Relaxed structures: P63/mmc AgCoO2(0001) on R-3c IrF3(0001)

6 cells of AgCoO2(0001) on 2 of IrF3(0001), with [1-100] along [1-210]; the film is strained by −1.1% and −1.1% in the plane and +0.7% along its normal. The learned potential PET-MAD placed the film on the substrate, for up to three pairs of terminations. DFT then relaxed up to 6 Å on each side of the interface, with the rest of the substrate held and the rest of the film rigid, and the same atoms of each slab alone.

The interface (24 Ag, 24 Co, 48 F, 16 Ir and 48 O atoms), relaxed in r2SCAN+rVV10:
160
Lattice="4.8882 0 0 0 8.4665 0 0 0 56" pbc="T T F"
F 3.887 3.085 6.802
F 3.041 5.854 6.88
Ir 4.754 4.928 7.04
F 1.517 3.816 7.165
F 0.719 6.734 7.221
F 3.094 8.405 7.218
F 0.977 1.347 7.404
Ir 0.244 2.783 8.348
Ir 2.38 7.048 8.325
F 4.108 1.48 9.479
F 1.608 5.569 9.53
F 4.062 7.103 9.453
F 1.685 8.415 9.614
F 1.693 2.677 9.693
F 4.16 4.165 9.653
Ir 4.886 0.01 10.684
Ir 2.465 4.212 10.729
F 0.789 1.455 11.859
F 3.309 2.822 11.859
F 0.789 4.19 11.859
F 3.234 5.688 11.859
F 0.865 7.056 11.859
F 3.234 8.423 11.859
Ir 2.444 1.411 12.992
Ir 0 5.644 12.992
F 1.579 0 14.126
F 4.099 1.367 14.126
F 1.655 2.866 14.126
F 4.023 4.233 14.126
F 1.655 5.601 14.126
F 4.099 7.099 14.126
Ir 0 2.822 15.26
Ir 2.444 7.056 15.26
F 3.234 0.044 16.393
F 0.865 1.411 16.393
F 3.234 2.778 16.393
F 0.789 4.277 16.393
F 3.309 5.644 16.393
F 0.789 7.012 16.393
Ir 0 0 17.527
Ir 2.444 4.233 17.527
F 4.102 1.453 18.646
F 3.986 7.062 18.621
F 1.632 0.004 18.701
F 1.59 2.856 18.703
F 4.102 4.236 18.663
F 1.636 5.691 18.659
Ir 2.481 1.452 19.826
Ir 4.863 5.714 19.805
F 3.335 0.012 20.919
F 3.385 2.897 20.865
F 3.187 5.71 20.907
F 0.737 7.2 20.912
F 0.868 4.415 21.029
F 0.913 1.545 21.066
Ir 2.384 7.16 22.079
Ir 0.004 3.006 22.171
F 3.766 4.254 23.121
F 1.676 0.106 23.244
F 4.114 1.565 23.228
F 3.947 7.108 23.247
F 1.416 5.915 23.329
F 1.297 3.322 23.747
Ag 2.641 1.677 24.924
Ag 3.908 5.593 24.91
Ag 0.133 8.458 24.895
Ir 1.464 4.911 25.132
O 1.512 6.333 26.702
O 1.54 0.847 26.781
O 3.975 2.258 26.807
O 1.496 3.771 26.781
O 4.006 7.895 26.794
O 3.943 5.088 26.914
Co 2.363 7.904 27.72
Co 4.798 0.852 27.768
Co 2.357 2.251 27.763
Co 4.772 3.658 27.779
Co 2.339 5.082 27.85
Co 4.794 6.494 27.783
O 3.138 0.836 28.714
O 0.72 2.268 28.733
O 0.748 7.894 28.717
O 3.159 3.647 28.769
O 0.703 5.081 28.774
O 3.168 6.527 28.751
Ag 3.158 0.853 30.855
Ag 0.714 2.264 30.855
Ag 3.158 3.675 30.855
Ag 0.714 5.086 30.855
Ag 3.158 6.497 30.855
Ag 0.714 7.908 30.855
O 3.159 0.854 32.97
O 0.715 2.265 32.97
O 3.159 3.676 32.97
O 0.715 5.088 32.97
O 3.159 6.499 32.97
O 0.715 7.91 32.97
Co 4.789 0.855 33.938
Co 2.345 2.266 33.938
Co 4.789 3.677 33.938
Co 2.345 5.088 33.938
Co 4.789 6.499 33.938
Co 2.345 7.91 33.938
O 1.53 0.855 34.907
O 3.974 2.266 34.907
O 1.53 3.677 34.907
O 3.974 5.088 34.907
O 1.53 6.499 34.907
O 3.974 7.91 34.907
Ag 1.532 0.858 37.021
Ag 3.976 2.269 37.021
Ag 1.532 3.68 37.021
Ag 3.976 5.091 37.021
Ag 1.532 6.502 37.021
Ag 3.976 7.913 37.021
O 1.533 0.857 39.134
O 3.977 2.268 39.134
O 1.533 3.679 39.134
O 3.977 5.09 39.134
O 1.533 6.501 39.134
O 3.977 7.912 39.134
Co 4.791 0.856 40.103
Co 2.347 2.267 40.103
Co 4.791 3.678 40.103
Co 2.347 5.089 40.103
Co 4.791 6.5 40.103
Co 2.347 7.911 40.103
O 3.161 0.855 41.071
O 0.717 2.266 41.071
O 3.161 3.677 41.071
O 0.717 5.088 41.071
O 3.161 6.499 41.071
O 0.717 7.91 41.071
Ag 3.158 0.853 43.186
Ag 0.714 2.264 43.186
Ag 3.158 3.675 43.186
Ag 0.714 5.086 43.186
Ag 3.158 6.497 43.186
Ag 0.714 7.908 43.186
O 3.173 0.852 45.282
O 0.698 2.264 45.299
O 3.173 3.675 45.282
O 0.698 5.086 45.299
O 3.173 6.497 45.282
O 0.698 7.908 45.299
Co 2.341 2.264 46.216
Co 2.341 5.087 46.216
Co 2.341 7.909 46.216
Co 4.789 0.853 46.27
Co 4.789 3.675 46.27
Co 4.789 6.497 46.27
O 1.557 0.854 47.18
O 3.945 2.264 47.222
O 1.557 3.676 47.18
O 3.945 5.086 47.222
O 1.557 6.498 47.18
O 3.945 7.908 47.222
Ag 3.002 0.866 48.927
Ag 3.002 3.688 48.927
Ag 3.002 6.51 48.927

The strained slab of P63/mmc AgCoO2(0001) alone (24 Ag, 24 Co and 48 O atoms), relaxed in r2SCAN+rVV10:
96
Lattice="4.8882 0 0 0 8.4665 0 0 0 38.4" pbc="T T F"
Ag 0.581 0.047 7.236
Ag 0.58 2.869 7.236
Ag 0.582 5.691 7.236
O 3.999 0.043 9.007
O 1.506 1.454 8.982
O 3.999 2.865 9.007
O 1.506 4.277 8.982
O 3.999 5.688 9.007
O 1.506 7.099 8.982
Co 2.348 0.043 9.936
Co 2.348 2.865 9.936
Co 2.348 5.688 9.936
Co 4.787 1.454 9.973
Co 4.787 4.277 9.973
Co 4.787 7.099 9.973
O 0.727 0.043 10.933
O 3.151 1.454 10.919
O 0.727 2.865 10.933
O 3.151 4.276 10.919
O 0.727 5.688 10.933
O 3.151 7.099 10.919
Ag 0.718 0.043 13.035
Ag 3.162 1.454 13.035
Ag 0.718 2.865 13.035
Ag 3.162 4.276 13.035
Ag 0.718 5.687 13.035
Ag 3.162 7.098 13.035
O 0.719 0.044 15.15
O 3.163 1.455 15.15
O 0.719 2.867 15.15
O 3.163 4.278 15.15
O 0.719 5.689 15.15
O 3.163 7.1 15.15
Co 2.349 0.045 16.118
Co 4.793 1.456 16.118
Co 2.349 2.867 16.118
Co 4.793 4.278 16.118
Co 2.349 5.689 16.118
Co 4.793 7.1 16.118
O 3.978 0.045 17.087
O 1.534 1.456 17.087
O 3.978 2.867 17.087
O 1.534 4.278 17.087
O 3.978 5.689 17.087
O 1.534 7.1 17.087
Ag 3.98 0.048 19.2
Ag 1.536 1.459 19.2
Ag 3.98 2.87 19.2
Ag 1.536 4.282 19.2
Ag 3.98 5.693 19.2
Ag 1.536 7.104 19.2
O 3.981 0.047 21.314
O 1.537 1.458 21.314
O 3.981 2.869 21.314
O 1.537 4.28 21.314
O 3.981 5.691 21.314
O 1.537 7.103 21.314
Co 2.351 0.046 22.283
Co 4.795 1.457 22.283
Co 2.351 2.868 22.283
Co 4.795 4.279 22.283
Co 2.351 5.69 22.283
Co 4.795 7.101 22.283
O 0.721 0.045 23.251
O 3.165 1.456 23.251
O 0.721 2.867 23.251
O 3.165 4.278 23.251
O 0.721 5.689 23.251
O 3.165 7.1 23.251
Ag 0.718 0.043 25.366
Ag 3.162 1.454 25.366
Ag 0.718 2.865 25.366
Ag 3.162 4.276 25.366
Ag 0.718 5.687 25.366
Ag 3.162 7.098 25.366
O 0.702 0.043 27.479
O 3.178 1.454 27.462
O 0.702 2.865 27.479
O 3.178 4.276 27.462
O 0.702 5.687 27.479
O 3.178 7.098 27.462
Co 2.345 0.043 28.396
Co 4.793 1.454 28.45
Co 2.345 2.866 28.396
Co 4.793 4.276 28.45
Co 2.345 5.688 28.396
Co 4.793 7.098 28.45
O 3.949 0.043 29.401
O 1.561 1.455 29.36
O 3.949 2.865 29.401
O 1.561 4.277 29.36
O 3.949 5.687 29.401
O 1.561 7.099 29.36
Ag 3.006 1.467 31.106
Ag 3.006 4.289 31.106
Ag 3.006 7.112 31.106

The interface (24 Ag, 24 Co, 48 F, 16 Ir and 48 O atoms), relaxed in r2SCAN+rVV10:
160
Lattice="4.8882 0 0 0 8.4665 0 0 0 56" pbc="T T F"
F 0.985 0.244 6.645
F 1.839 3.007 6.774
Ir 0.125 2.086 6.902
F 3.358 0.984 7.013
F 4.171 3.898 7.093
F 1.792 5.57 7.093
F 3.893 6.979 7.278
Ir 2.514 4.221 8.199
Ir 4.642 8.421 8.203
F 0.835 4.272 9.322
F 0.78 7.122 9.341
F 3.284 2.744 9.394
F 0.733 1.344 9.509
F 3.208 5.597 9.48
F 3.212 8.319 9.565
Ir 0.009 5.655 10.55
Ir 2.426 1.391 10.597
F 1.579 0 11.728
F 4.099 1.367 11.728
F 1.655 2.866 11.728
F 4.023 4.233 11.728
F 1.655 5.601 11.728
F 4.099 7.099 11.728
Ir 0 2.822 12.862
Ir 2.444 7.056 12.862
F 3.234 0.044 13.996
F 0.865 1.411 13.996
F 3.234 2.778 13.996
F 0.789 4.277 13.996
F 3.309 5.644 13.996
F 0.789 7.012 13.996
Ir 0 0 15.129
Ir 2.444 4.233 15.129
F 4.099 1.455 16.263
F 1.579 2.822 16.263
F 4.099 4.19 16.263
F 1.655 5.688 16.263
F 4.023 7.056 16.263
F 1.655 8.423 16.263
Ir 2.444 1.411 17.397
Ir 0 5.644 17.397
F 3.278 2.847 18.532
F 0.893 4.234 18.507
F 3.204 5.648 18.493
F 0.826 1.344 18.586
F 0.769 7.08 18.563
F 3.263 8.452 18.55
Ir 0.052 2.842 19.667
Ir 2.417 7.044 19.71
F 4.149 4.428 20.639
F 1.776 2.878 20.721
F 4.127 7.073 20.747
F 4.082 1.424 20.845
F 1.617 5.622 20.916
F 1.613 8.415 20.95
Ir 2.677 4.282 21.966
Ir 4.807 8.408 22.066
F 3.89 3.058 23.016
F 3.087 0.103 23.111
F 0.649 6.954 23.177
F 3.379 5.541 23.26
Ir 2.258 1.957 23.429
F 1.419 3.835 23.521
F 0.529 1.015 23.658
Ag 1.532 6.943 25.14
Ag 3.326 4.262 25.375
Ag 3.275 0.898 25.547
O 4.245 2.658 27.224
O 1.844 4.063 27.232
O 4.253 5.462 27.205
O 1.82 6.897 27.226
O 4.25 8.322 27.226
O 1.842 1.251 27.294
Co 0.187 1.255 28.177
Co 2.64 2.667 28.199
Co 0.196 4.072 28.161
Co 2.639 5.474 28.186
Co 0.179 6.883 28.161
Co 2.631 8.296 28.218
O 0.998 5.485 29.145
O 3.462 1.243 29.172
O 1.002 2.667 29.157
O 3.456 4.077 29.159
O 3.455 6.883 29.157
O 0.988 8.292 29.158
Ag 3.447 1.247 31.263
Ag 1.003 2.659 31.263
Ag 3.447 4.07 31.263
Ag 1.003 5.481 31.263
Ag 3.447 6.892 31.263
Ag 1.003 8.303 31.263
O 3.448 1.249 33.377
O 1.004 2.66 33.377
O 3.448 4.071 33.377
O 1.004 5.482 33.377
O 3.448 6.893 33.377
O 1.004 8.304 33.377
Co 0.19 1.25 34.346
Co 2.634 2.661 34.346
Co 0.19 4.072 34.346
Co 2.634 5.483 34.346
Co 0.19 6.894 34.346
Co 2.634 8.305 34.346
O 1.819 1.25 35.314
O 4.263 2.661 35.314
O 1.819 4.072 35.314
O 4.263 5.483 35.314
O 1.819 6.894 35.314
O 4.263 8.305 35.314
Ag 1.821 1.253 37.428
Ag 4.265 2.664 37.428
Ag 1.821 4.075 37.428
Ag 4.265 5.486 37.428
Ag 1.821 6.897 37.428
Ag 4.265 8.308 37.428
O 1.822 1.252 39.541
O 4.266 2.663 39.541
O 1.822 4.074 39.541
O 4.266 5.485 39.541
O 1.822 6.896 39.541
O 4.266 8.307 39.541
Co 0.192 1.25 40.51
Co 2.636 2.661 40.51
Co 0.192 4.072 40.51
Co 2.636 5.484 40.51
Co 0.192 6.895 40.51
Co 2.636 8.306 40.51
O 3.45 1.249 41.479
O 1.006 2.66 41.479
O 3.45 4.072 41.479
O 1.006 5.483 41.479
O 3.45 6.894 41.479
O 1.006 8.305 41.479
Ag 3.447 1.247 43.593
Ag 1.003 2.659 43.593
Ag 3.447 4.07 43.593
Ag 1.003 5.481 43.593
Ag 3.447 6.892 43.593
Ag 1.003 8.303 43.593
O 3.431 1.247 45.706
O 1.018 2.658 45.689
O 3.431 4.07 45.706
O 1.018 5.48 45.689
O 3.431 6.892 45.706
O 1.018 8.303 45.689
Co 0.185 1.248 46.623
Co 0.185 4.07 46.623
Co 0.185 6.892 46.623
Co 2.633 2.659 46.677
Co 2.633 5.481 46.677
Co 2.633 8.303 46.677
O 1.789 1.248 47.629
O 4.29 2.659 47.588
O 1.789 4.07 47.629
O 4.29 5.482 47.588
O 1.789 6.892 47.629
O 4.29 8.304 47.588
Ag 0.847 2.672 49.334
Ag 0.847 5.494 49.334
Ag 0.847 8.316 49.334
